Relaxed structures from a DFT study of these cases:
- an O vacancy with added 2 H near the interface of amorphous Al2O3 on amorphous InGa3Zn2O8
- an O vacancy near the interface of amorphous Al2O3 on amorphous InGa3Zn2O8

They can include metastable forms and reference structures, such as a clean host or a free molecule. Learned potentials proposed many of the starting structures, and made any amorphous part.

A periodic cell (Al52Ga30H2In10O157Zn20, charge +3, net moment 1 μB), relaxed in r2SCAN:
271
Lattice="11 0 0 0 11 0 0 0 25.3497" pbc="T T T"
Ga 8.384 3.816 0.154
O 7.831 9.36 0.234
O 0.317 9.882 0.256
In 2.565 3.9 0.393
Zn 7.34 0.279 0.573
Zn 3.642 0.671 0.681
O 5.642 7.175 0.737
Ga 9.595 9.099 0.868
Ga 5.591 5.228 0.974
Ga 3.479 7.318 1.023
O 8.953 5.391 1.079
O 5.841 3.203 1.215
O 3.727 5.441 1.191
In 10.974 6.172 1.168
O 1.542 7.689 1.198
O 9.098 2.731 1.496
Zn 0.04 2.863 1.604
O 0.468 0.979 1.697
O 3.057 2.308 1.685
O 3.355 10.083 1.734
Zn 1.506 9.661 1.845
O 9.026 10.502 2.114
O 6.297 0.405 2.222
O 0.779 4.491 2.314
O 9.876 7.772 2.268
Zn 8.299 6.401 2.613
Ga 6.083 2.151 2.657
O 6.038 5.506 2.847
O 3.967 7.785 2.835
Ga 10.363 0.357 3.019
Zn 8.839 3.631 3.097
O 7.309 7.939 3.195
Ga 5.654 7.278 3.433
In 7.324 9.977 3.367
Ga 2.861 2.026 3.457
O 0.432 9.824 3.548
Ga 3.896 9.864 3.457
O 4.688 2.606 3.924
Zn 4.715 4.628 3.871
Ga 10.706 8.101 3.885
O 7.349 2.565 3.956
Ga 1.235 4.873 4.044
O 0.962 6.77 3.977
O 2.945 0.371 4.148
O 8.963 5.218 4.087
O 10.047 1.76 4.191
Zn 2.817 7.172 4.39
O 5.475 9.728 4.379
O 1.746 2.951 4.575
O 3.085 5.222 4.696
O 8.538 10.654 4.944
Ga 8.354 1.495 5.124
O 3.005 8.948 5.09
Zn 1.625 10.362 5.062
O 5.223 7.211 5.292
Ga 5.517 2.544 5.618
O 10.052 8.074 5.598
Zn 10.914 2.772 5.665
O 6.014 4.353 5.699
O 0.484 4.71 5.797
In 8.058 4.774 5.858
Ga 4.704 8.915 5.992
O 6.722 1.294 6.219
O 8.956 2.838 6.378
Zn 10.715 6.374 6.428
In 2.434 3.985 6.484
Zn 5.059 5.851 6.574
In 8.943 9.484 6.624
O 0.538 10.449 6.612
O 4.085 2.636 6.805
O 4.592 10.546 6.999
O 6.938 9.107 7.192
O 9.002 5.902 7.293
O 1.019 2.536 7.433
O 1.128 7.152 7.518
Ga 6.373 10.881 7.457
Ga 0.775 8.898 7.629
Zn 1.59 0.669 7.66
O 3.486 5.326 7.73
O 4.183 8.115 7.799
O 8.601 0.199 8.012
In 8.03 2.254 8.277
O 6.255 5.786 8.308
Ga 4.421 2.016 8.489
O 10.062 9.031 8.502
Ga 3.852 9.891 8.64
O 6.099 1.299 8.772
Zn 2.635 7.011 8.766
In 6.05 7.865 8.812
O 2.011 9.592 8.777
O 3.137 0.81 8.897
Zn 8.975 5.091 8.955
Ga 4.74 5.082 9.105
Ga 0.33 2.763 9.155
O 9.572 3.295 9.47
O 0.155 0.915 9.623
O 5.475 9.784 9.631
Ga 9.566 10.871 9.636
O 4.399 3.391 9.76
O 1.493 3.989 9.936
Ga 9.701 8.023 9.992
O 4.363 6.587 10.111
O 7.757 8.008 10.119
Zn 1.819 0.046 10.295
O 9.668 6.247 10.444
Zn 6.293 0.318 10.561
O 8.235 0.908 10.554
O 1.538 7.128 10.576
H 7.487 8.684 10.757
Ga 2.94 3.344 10.957
O 9.964 9.545 11.037
In 0.512 5.422 11.231
O 2.903 9.779 11.236
O 2.346 1.696 11.501
In 9.206 2.336 11.72
Zn 8.019 6.442 11.835
H 7.007 4.253 11.89
Ga 4.425 6.426 11.941
Ga 2.074 8.317 11.916
O 5.27 1.025 12.042
O 10.708 3.652 12.117
O 7.945 4.432 12.081
O 3.531 4.692 12.094
O 6.151 6.956 12.339
Zn 3.704 0.028 12.477
O 10.334 0.903 12.877
Ga 1.12 1.357 12.889
O 8.515 7.976 12.944
Ga 9.919 9.246 12.918
O 3.426 7.539 13
O 0.603 8.373 13.101
O 0.591 5.671 13.313
Ga 6.163 1.772 13.427
O 2.057 10.924 13.532
O 8.029 2.072 13.584
O 5.997 3.62 13.585
Ga 6.756 8.283 13.61
Zn 4.115 4.081 13.8
O 6.545 10.085 13.795
Al 7.801 4.009 13.937
Al 0.122 4.064 13.896
O 1.338 2.758 13.975
Al 0.686 7.073 14.34
O 9.482 3.981 14.602
O 9.695 10.015 14.558
Ga 9.452 0.896 14.689
O 7.495 5.606 14.754
Al 3.742 7.521 14.88
O 4.218 5.709 14.969
O 5.508 1.36 15.138
O 5.785 7.613 15.088
O 3.466 9.3 15.153
Al 2.094 10.432 15.214
O 2.102 6.814 15.291
O 10.327 7.253 15.402
Al 6.465 10.839 15.373
O 3.303 3.424 15.497
Al 5.878 5.801 15.629
Al 1.497 2.512 15.794
O 0.831 4.298 15.762
Al 2.532 5.131 15.836
Al 8.752 6.487 15.783
O 8.047 0.397 15.943
O 10.566 1.912 15.876
O 2.328 0.969 16.026
O 0.74 9.616 16.048
O 8.272 8.216 16.094
Al 9.99 8.967 16.053
Al 4.795 2.691 16.194
Al 9.811 3.542 16.41
O 5.853 4.119 16.435
O 5.79 9.775 16.563
Al 6.64 8.204 16.795
Al 4.136 9.332 16.831
O 9.018 5.154 16.933
O 8.12 2.856 16.963
O 4.107 7.6 17.01
O 6.748 6.356 17.17
Al 7.347 4.407 17.389
Al 8.007 1.203 17.532
O 2.647 5.273 17.578
O 2.938 10.211 17.627
O 4.374 1.95 17.684
O 1.617 2.587 17.742
Al 1.212 9.614 17.787
Al 2.747 1.036 17.92
Al 2.927 6.938 18.148
O 10.261 9.114 18.073
O 10.391 3.461 18.187
O 1.484 7.946 18.241
O 6.592 0.587 18.36
Al 1.308 4.324 18.382
O 9.453 0.823 18.468
Al 0.005 1.806 18.538
O 6.944 8.504 18.515
O 0.979 0.221 18.564
O 0.225 5.709 18.578
Al 9.565 5.04 18.956
Al 7.349 6.808 18.979
Al 10.851 7.41 18.966
O 7.592 4.772 19.099
O 9.098 6.846 19.069
Al 5.207 1.529 19.231
Al 9.565 10.261 19.336
Al 6.459 10.009 19.475
O 4.759 9.337 19.566
O 3.453 0.928 19.677
O 3.556 6.767 19.761
O 6.054 2.875 20.137
O 2.019 4.231 20.067
O 6.047 6.418 20.116
O 0.578 1.903 20.238
O 8.085 10.14 20.225
Al 1.103 0.153 20.467
Al 6.225 4.667 20.541
O 5.764 0.421 20.641
Al 4.981 7.825 20.585
O 2.192 9.724 20.572
O 9.892 4.686 20.671
O 0.276 7.47 20.683
Al 3.871 10.449 20.669
Al 3.056 5.485 20.842
O 10.563 10.31 20.754
Al 1.438 3.012 21.238
O 4.477 4.582 21.405
O 6.353 8.684 21.45
Al 6.675 1.764 21.483
Al 1.824 8.139 21.521
Al 0.158 5.798 21.554
O 8.354 2.327 21.922
O 1.915 6.254 21.933
O 3.701 8.198 21.858
Al 7.737 9.595 21.878
O 7.285 4.853 22.027
Al 8.958 4.167 22.107
O 1.115 0.4 22.267
O 2.8 2.422 22.251
O 0.567 3.997 22.368
O 4.011 10.905 22.486
Al 10.738 10.165 22.575
Al 4.239 3.357 22.658
O 9.207 9.043 22.707
O 7.223 0.113 22.837
O 5.718 2.409 22.844
O 9.894 5.984 22.796
Al 2.591 0.802 23.036
O 0.932 8.819 23.027
Al 8.598 1.415 23.45
Al 6.668 5.748 23.431
O 5.107 6.4 23.426
Al 9.346 7.45 23.522
Al 4.289 7.905 23.467
Al 5.487 10.801 23.492
O 10.065 0.473 23.866
O 9.37 3.651 23.879
Al 0.13 3.957 24.03
O 7.672 7.103 24.01
O 5.49 9.128 24.089
O 4.14 3.456 24.423
O 2.22 0.522 24.699
O 2.992 8.007 24.654
O 7.6 1.944 24.838
Al 5.794 2.606 24.757
O 6.71 4.557 24.803
Al 1.165 8.375 24.765
O 5.277 0.82 24.94
O 0.656 2.588 25.026
O 1 5.155 24.976
O 10.355 7.7 24.968
Al 6.652 8.168 25.029
Al 0.499 0.735 25.183

A periodic cell (Al52Ga30H2In10O157Zn20, charge +4), relaxed in r2SCAN:
271
Lattice="11 0 0 0 11 0 0 0 25.3497" pbc="T T T"
Ga 8.422 3.737 0.131
O 7.819 9.339 0.29
O 0.366 9.846 0.288
In 2.584 3.82 0.36
Zn 7.271 0.259 0.565
Zn 3.678 0.623 0.713
O 5.623 7.107 0.76
Ga 9.614 9.084 0.873
Ga 5.692 5.19 0.971
O 8.977 5.301 1.118
Ga 3.504 7.256 1.074
O 5.872 3.188 1.219
In 10.989 6.135 1.162
O 1.571 7.634 1.263
O 3.761 5.304 1.361
O 9.152 2.651 1.475
Zn 0.097 2.827 1.616
O 0.52 0.946 1.728
O 3.1 2.296 1.734
O 3.399 10.051 1.802
Zn 1.544 9.614 1.885
O 9.092 10.438 2.159
O 6.391 0.465 2.296
O 9.901 7.73 2.26
O 0.769 4.481 2.364
Zn 8.33 6.396 2.582
Ga 6.131 2.209 2.711
O 6.02 5.407 2.908
O 3.981 7.688 2.885
Zn 8.938 3.646 3.01
Ga 10.409 0.323 3.053
O 7.299 7.892 3.126
Zn 4.263 4.594 3.253
In 7.364 9.928 3.355
Ga 2.875 1.97 3.503
Ga 5.68 7.185 3.478
Ga 3.934 9.842 3.532
O 0.473 9.779 3.598
O 4.695 2.658 3.932
Ga 10.657 8.094 3.894
O 7.389 2.697 4.018
Ga 1.2 4.832 4.103
O 9.056 5.209 4.054
O 0.901 6.737 4.133
O 2.957 0.335 4.218
O 10.045 1.748 4.2
Zn 2.751 7.195 4.399
O 5.539 9.683 4.382
O 1.758 2.945 4.586
O 3.123 5.229 4.724
O 8.56 10.654 4.937
Ga 8.321 1.477 5.106
O 3.107 8.909 5.136
Zn 1.672 10.279 5.15
O 5.408 7.17 5.35
O 9.876 7.989 5.548
In 7.981 4.628 5.645
Ga 5.473 2.528 5.651
Zn 10.903 2.697 5.682
O 0.471 4.645 5.86
Ga 4.871 8.872 6.039
O 6.066 4.22 6.148
O 6.719 1.259 6.25
Zn 4.734 5.656 6.175
Zn 10.828 6.41 6.304
O 8.926 2.81 6.4
In 2.38 3.896 6.568
In 8.967 9.531 6.64
O 0.455 10.344 6.608
O 3.991 2.539 6.775
O 4.567 10.543 6.956
H 8.505 6.683 7.107
O 6.911 9.082 7.15
O 8.957 5.83 7.182
O 0.926 2.472 7.449
O 1.285 7.119 7.389
Ga 6.302 10.825 7.592
Zn 1.44 0.595 7.744
O 3.609 5.261 7.709
Ga 0.757 8.806 7.686
O 4.242 8.118 7.87
O 8.626 0.11 8.145
In 8.057 2.136 8.214
O 10.019 8.758 8.36
Ga 4.386 2.031 8.489
Ga 3.799 9.923 8.591
Zn 2.718 6.94 8.75
O 6.133 1.464 8.758
O 6.631 5.538 8.791
O 1.945 9.672 8.756
O 3.123 0.813 8.888
In 6.048 7.878 8.965
Ga 0.178 2.841 9.144
Ga 4.908 5.031 9.076
Zn 8.538 5.23 9.106
O 9.377 3.391 9.295
O 5.535 9.989 9.444
O 0.09 0.995 9.662
O 4.332 3.401 9.74
O 1.409 4.039 9.841
Ga 9.504 10.978 9.832
Ga 9.465 8.055 9.941
O 4.43 6.555 10.052
O 7.671 7.902 10.141
Zn 1.841 0.142 10.326
O 9.685 6.263 10.361
O 1.66 7.114 10.527
Zn 6.263 0.393 10.596
O 8.168 1.077 10.573
Ga 2.851 3.407 10.901
O 9.914 9.563 10.993
In 0.475 5.508 11.17
O 2.934 9.812 11.193
O 2.284 1.761 11.472
Zn 7.854 6.583 11.684
In 9.126 2.463 11.787
H 6.96 4.313 11.885
Ga 4.359 6.433 11.904
Ga 2.065 8.354 11.862
O 10.714 3.69 12.038
O 5.222 1.06 12.058
O 7.901 4.497 12.055
O 3.458 4.722 12.061
O 6.05 6.957 12.391
Zn 3.691 0.021 12.515
O 10.276 0.983 12.852
Ga 1.07 1.409 12.862
Ga 9.852 9.209 12.897
O 3.382 7.568 12.97
O 8.479 7.95 12.981
O 0.57 8.388 13.021
O 0.593 5.699 13.261
Ga 6.112 1.838 13.433
O 2.001 10.957 13.492
O 7.972 2.137 13.602
O 5.946 3.683 13.557
Ga 6.714 8.31 13.585
Al 0.108 4.107 13.849
Zn 4.06 4.126 13.776
O 6.51 10.115 13.783
Al 7.759 4.08 13.925
O 1.317 2.8 13.952
Al 0.675 7.102 14.284
O 9.467 4.032 14.549
O 9.7 10.041 14.519
Ga 9.44 0.92 14.672
O 7.461 5.641 14.768
Al 3.714 7.547 14.848
O 4.188 5.742 14.956
O 5.486 1.4 15.14
O 5.761 7.653 15.091
O 3.434 9.338 15.106
Al 2.053 10.466 15.18
O 2.072 6.847 15.263
O 10.32 7.292 15.35
Al 6.451 10.878 15.357
O 3.272 3.459 15.489
Al 5.845 5.84 15.632
Al 8.752 6.522 15.739
O 10.553 1.944 15.847
Al 1.48 2.541 15.777
O 0.797 4.326 15.752
Al 2.5 5.171 15.829
O 8.043 0.421 15.925
O 2.311 0.99 16.007
Al 9.98 8.993 16.027
O 0.724 9.646 16.041
O 8.27 8.243 16.087
Al 4.771 2.736 16.192
Al 9.825 3.592 16.38
O 5.835 4.154 16.432
O 5.772 9.817 16.553
Al 6.629 8.238 16.771
Al 4.113 9.365 16.772
O 8.126 2.896 16.932
O 9.023 5.199 16.907
O 4.078 7.64 16.988
O 6.725 6.39 17.175
Al 7.35 4.449 17.36
Al 8.023 1.246 17.506
O 2.631 5.308 17.57
O 2.945 10.232 17.627
O 4.361 1.983 17.681
O 1.607 2.604 17.734
Al 1.206 9.635 17.78
Al 2.742 1.056 17.912
O 10.259 9.135 18.079
O 10.384 3.483 18.178
Al 2.93 6.971 18.151
O 1.48 7.971 18.249
O 6.6 0.636 18.339
Al 1.308 4.344 18.382
O 9.444 0.84 18.48
Al 0.002 1.828 18.547
O 6.946 8.548 18.488
O 0.983 0.237 18.571
O 0.226 5.726 18.605
Al 9.56 5.059 18.959
Al 7.35 6.847 18.953
Al 10.85 7.434 18.974
O 7.599 4.791 19.079
O 9.097 6.868 19.079
Al 5.206 1.571 19.223
Al 9.553 10.268 19.345
Al 6.472 10.078 19.402
O 4.817 9.354 19.643
O 3.47 0.947 19.677
O 3.571 6.791 19.763
O 6.059 2.913 20.132
O 2.046 4.229 20.058
O 6.073 6.45 20.119
O 0.587 1.909 20.249
O 8.064 10.096 20.235
Al 1.104 0.157 20.475
Al 6.253 4.701 20.525
O 5.799 0.46 20.633
Al 5.011 7.839 20.641
O 2.213 9.736 20.593
O 9.896 4.685 20.675
O 0.28 7.492 20.695
Al 3.887 10.478 20.673
Al 3.07 5.496 20.828
O 10.556 10.324 20.766
Al 1.467 3.016 21.233
O 4.495 4.607 21.411
Al 6.68 1.809 21.463
Al 0.162 5.806 21.542
Al 1.842 8.134 21.527
O 6.343 8.605 21.637
O 8.365 2.297 21.941
O 1.916 6.245 21.922
O 3.7 8.164 21.9
Al 7.738 9.549 21.892
O 7.309 4.845 22.025
Al 8.981 4.147 22.111
O 1.129 0.394 22.287
O 2.822 2.423 22.265
O 0.588 3.988 22.365
O 4.04 10.901 22.494
Al 10.758 10.144 22.583
Al 4.262 3.371 22.651
O 9.227 9.023 22.72
O 5.736 2.414 22.848
O 9.917 5.979 22.807
O 7.243 0.054 22.885
Al 2.613 0.795 23.043
O 0.96 8.809 23.053
Al 8.59 1.327 23.442
Al 6.701 5.737 23.432
O 5.127 6.358 23.495
Al 9.361 7.436 23.534
Al 4.301 7.86 23.498
Al 5.505 10.743 23.502
O 10.084 0.435 23.897
O 9.411 3.654 23.881
Al 0.162 3.938 24.024
O 7.696 7.08 24.066
O 5.45 9.103 24.185
O 4.176 3.457 24.43
O 2.264 0.514 24.719
Al 5.824 2.587 24.743
O 3 7.91 24.7
O 7.622 1.927 24.83
O 6.756 4.526 24.799
Al 1.19 8.34 24.783
O 5.315 0.792 24.959
O 0.696 2.566 25.037
O 1.046 5.119 24.995
O 10.378 7.676 24.986
Al 6.648 8.135 25.065
Al 0.531 0.697 25.197

A periodic cell (Al52Ga30H2In10O157Zn20, charge +4), relaxed in r2SCAN:
271
Lattice="11 0 0 0 11 0 0 0 25.3497" pbc="T T T"
Ga 8.387 3.816 0.159
O 7.801 9.354 0.298
O 0.344 9.892 0.337
In 2.533 3.836 0.358
Zn 7.208 0.254 0.584
Zn 3.629 0.642 0.739
O 5.59 7.137 0.758
Ga 9.585 9.12 0.915
Ga 5.645 5.21 0.951
O 8.938 5.419 1.065
Ga 3.492 7.299 1.092
O 5.804 3.179 1.206
In 10.962 6.183 1.185
O 3.72 5.342 1.34
O 1.561 7.68 1.267
O 9.056 2.76 1.535
O 0.439 1.033 1.745
Zn 10.998 2.92 1.657
O 3.038 2.32 1.751
Zn 1.532 9.623 1.93
O 3.366 10.144 1.937
O 9.024 10.473 2.21
O 6.242 0.394 2.29
O 9.871 7.782 2.307
O 0.736 4.554 2.395
Zn 8.309 6.427 2.605
Ga 5.979 2.155 2.678
O 5.985 5.417 2.869
O 3.991 7.769 2.915
Ga 10.354 0.381 3.064
Zn 8.725 3.606 3.151
Zn 4.212 4.617 3.216
O 7.252 7.942 3.18
In 7.312 9.975 3.428
Ga 2.804 2.031 3.534
Ga 5.657 7.161 3.48
O 0.438 9.846 3.621
Ga 3.971 9.959 3.657
O 4.608 2.728 3.917
Ga 10.631 8.151 3.949
O 7.197 2.57 4.024
Ga 1.193 4.975 4.123
O 8.909 5.225 4.08
O 0.945 6.873 4.078
O 9.909 1.788 4.192
O 2.96 0.429 4.332
Zn 2.766 7.316 4.44
O 1.678 3.017 4.597
O 5.537 9.868 4.622
O 3.109 5.314 4.681
Zn 1.656 10.308 5.145
O 8.451 10.679 5.066
Ga 8.22 1.514 5.173
O 3.18 8.994 5.287
O 5.413 7.183 5.37
Ga 5.53 2.673 5.6
Zn 10.773 2.879 5.592
O 9.875 8.053 5.611
O 0.482 4.797 5.863
In 8.007 4.976 5.881
O 6.061 4.374 6.082
Zn 4.614 5.652 6.098
Ga 4.979 8.837 6.164
O 8.878 2.955 6.33
O 6.685 1.467 6.454
In 2.293 3.843 6.602
Zn 10.704 6.449 6.557
O 0.449 10.462 6.589
O 4.005 2.596 6.718
In 8.759 9.425 6.692
O 6.693 9.069 7.277
O 0.667 2.551 7.363
O 9.009 5.94 7.365
O 1.209 7.278 7.489
Zn 1.452 0.743 7.601
O 3.519 5.282 7.683
Ga 0.754 8.993 7.705
O 4.574 10.951 7.91
In 7.98 2.181 8.05
O 4.269 8.219 7.986
O 8.316 0.05 8.267
Ga 4.276 1.787 8.354
Ga 6.392 10.649 8.354
O 10.013 9.039 8.469
Zn 2.661 6.878 8.732
O 1.988 9.906 8.709
O 6.589 5.467 8.818
O 2.566 1.544 8.974
Ga 4.854 4.917 8.997
In 6.096 7.628 9.047
O 6.181 1.613 9.075
Ga 0.065 2.777 9.121
Zn 8.584 5.196 9.067
Ga 3.823 9.691 9.146
O 9.223 3.24 9.39
O 4.364 3.297 9.651
O 10.876 0.989 9.776
O 1.311 3.98 9.809
Ga 9.616 7.95 9.91
O 5.727 9.731 9.928
Ga 9.418 10.799 9.871
H 6.135 1.689 10.045
O 4.381 6.465 9.998
O 7.808 7.83 10.098
Zn 1.705 0.228 10.219
O 9.787 6.177 10.36
O 1.65 7.115 10.523
Ga 2.815 3.222 10.669
O 8.112 0.64 10.91
O 10.019 9.421 11.048
O 3.022 9.783 11.023
In 0.55 5.411 11.196
O 2.293 1.669 11.555
Zn 7.948 6.499 11.613
Zn 6.554 10.565 11.588
In 9.098 2.312 11.722
H 6.954 4.35 11.817
Ga 4.334 6.295 11.848
O 3.351 4.613 11.937
Ga 2.102 8.333 11.851
O 5.245 1.016 12.006
O 10.671 3.579 12.049
O 7.898 4.492 12.006
O 6.056 6.862 12.253
Zn 3.59 0.167 12.387
O 10.239 0.925 12.944
Ga 1.02 1.349 12.887
O 3.414 7.501 12.917
Ga 9.889 9.092 12.911
O 8.512 7.82 12.983
O 0.632 8.318 13.046
Ga 6.013 1.974 13.341
O 0.587 5.61 13.273
O 1.966 10.84 13.415
O 7.865 2.19 13.493
O 5.848 3.784 13.506
Ga 6.737 8.085 13.536
O 6.562 9.97 13.547
Zn 3.902 4.092 13.696
Al 0.065 4.019 13.833
Al 7.759 4.057 13.85
O 1.292 2.733 13.972
Al 0.681 7.018 14.288
O 9.703 9.925 14.535
O 9.444 3.963 14.562
Ga 9.514 0.806 14.72
O 7.461 5.607 14.72
Al 3.713 7.483 14.81
O 4.165 5.678 14.932
O 5.457 1.344 15.02
O 5.744 7.571 15.024
O 3.427 9.274 15.057
Al 2.045 10.394 15.129
Al 6.451 10.828 15.16
O 2.08 6.794 15.259
O 10.329 7.205 15.358
O 3.257 3.403 15.465
Al 5.835 5.742 15.583
Al 8.747 6.447 15.724
O 8.004 0.394 15.819
Al 1.478 2.49 15.785
O 0.788 4.27 15.769
Al 2.49 5.115 15.834
O 10.555 1.875 15.894
O 2.299 0.923 15.956
Al 9.995 8.895 16.046
O 0.734 9.582 16.028
Al 4.761 2.663 16.134
O 8.262 8.165 16.061
Al 9.803 3.532 16.386
O 5.842 4.069 16.383
O 5.793 9.768 16.375
Al 6.609 8.177 16.718
Al 4.131 9.341 16.707
O 8.115 2.823 16.946
O 8.993 5.132 16.9
O 4.103 7.618 16.969
O 6.692 6.326 17.133
Al 7.329 4.376 17.355
Al 7.991 1.159 17.457
O 4.37 1.916 17.632
O 2.628 5.272 17.57
O 2.969 10.188 17.596
O 1.612 2.551 17.718
Al 1.23 9.589 17.762
Al 2.745 1.005 17.893
Al 2.947 6.942 18.136
O 10.253 9.075 18.055
O 10.379 3.437 18.18
O 1.484 7.925 18.235
O 6.576 0.554 18.305
O 9.426 0.759 18.423
Al 1.287 4.303 18.369
O 6.898 8.51 18.432
O 0.985 0.187 18.549
Al 10.986 1.769 18.512
O 0.2 5.686 18.589
Al 7.319 6.807 18.918
Al 9.534 5.024 18.956
O 9.07 6.835 19.045
Al 10.839 7.392 18.959
O 7.572 4.752 19.067
Al 5.202 1.525 19.199
Al 9.537 10.209 19.328
Al 6.452 10.024 19.393
O 3.47 0.911 19.649
O 4.796 9.316 19.642
O 3.558 6.759 19.758
O 6.038 2.874 20.122
O 2.008 4.2 20.053
O 6.053 6.42 20.098
O 0.565 1.875 20.22
O 8.047 10.032 20.213
Al 1.081 0.128 20.464
Al 6.224 4.671 20.519
O 5.789 0.424 20.617
Al 4.988 7.803 20.641
O 2.194 9.715 20.586
O 9.852 4.686 20.686
O 0.255 7.473 20.683
Al 3.871 10.451 20.669
Al 3.036 5.468 20.819
O 10.533 10.3 20.754
Al 1.416 2.99 21.23
O 4.469 4.585 21.4
Al 6.651 1.773 21.47
Al 1.815 8.12 21.533
Al 0.13 5.797 21.55
O 6.327 8.569 21.624
O 1.89 6.226 21.914
O 3.675 8.15 21.899
Al 7.709 9.532 21.889
O 8.335 2.286 21.95
O 7.275 4.835 22.025
Al 8.937 4.113 22.112
O 1.101 0.385 22.274
O 2.786 2.411 22.253
O 0.539 3.966 22.367
O 4.007 10.896 22.49
Al 4.225 3.356 22.647
Al 10.728 10.149 22.585
O 9.202 9.029 22.726
O 5.699 2.395 22.846
O 9.926 5.993 22.842
O 7.207 0.057 22.865
Al 2.578 0.79 23.046
O 0.934 8.812 23.059
Al 6.674 5.747 23.425
Al 8.555 1.331 23.467
O 5.096 6.36 23.493
Al 4.28 7.869 23.502
Al 5.471 10.756 23.505
Al 9.348 7.449 23.56
O 10.06 0.448 23.903
O 9.355 3.67 23.894
Al 0.108 3.986 24.031
O 7.67 7.091 24.058
O 5.443 9.111 24.17
O 4.131 3.457 24.423
O 2.22 0.549 24.73
Al 5.786 2.584 24.748
O 2.99 7.966 24.714
O 6.715 4.54 24.803
Al 1.168 8.384 24.805
O 7.582 1.915 24.852
O 5.259 0.793 24.961
O 1.008 5.159 25.001
O 10.356 7.728 25.013
O 0.634 2.616 25.064
Al 6.634 8.15 25.067
Al 0.489 0.747 25.229
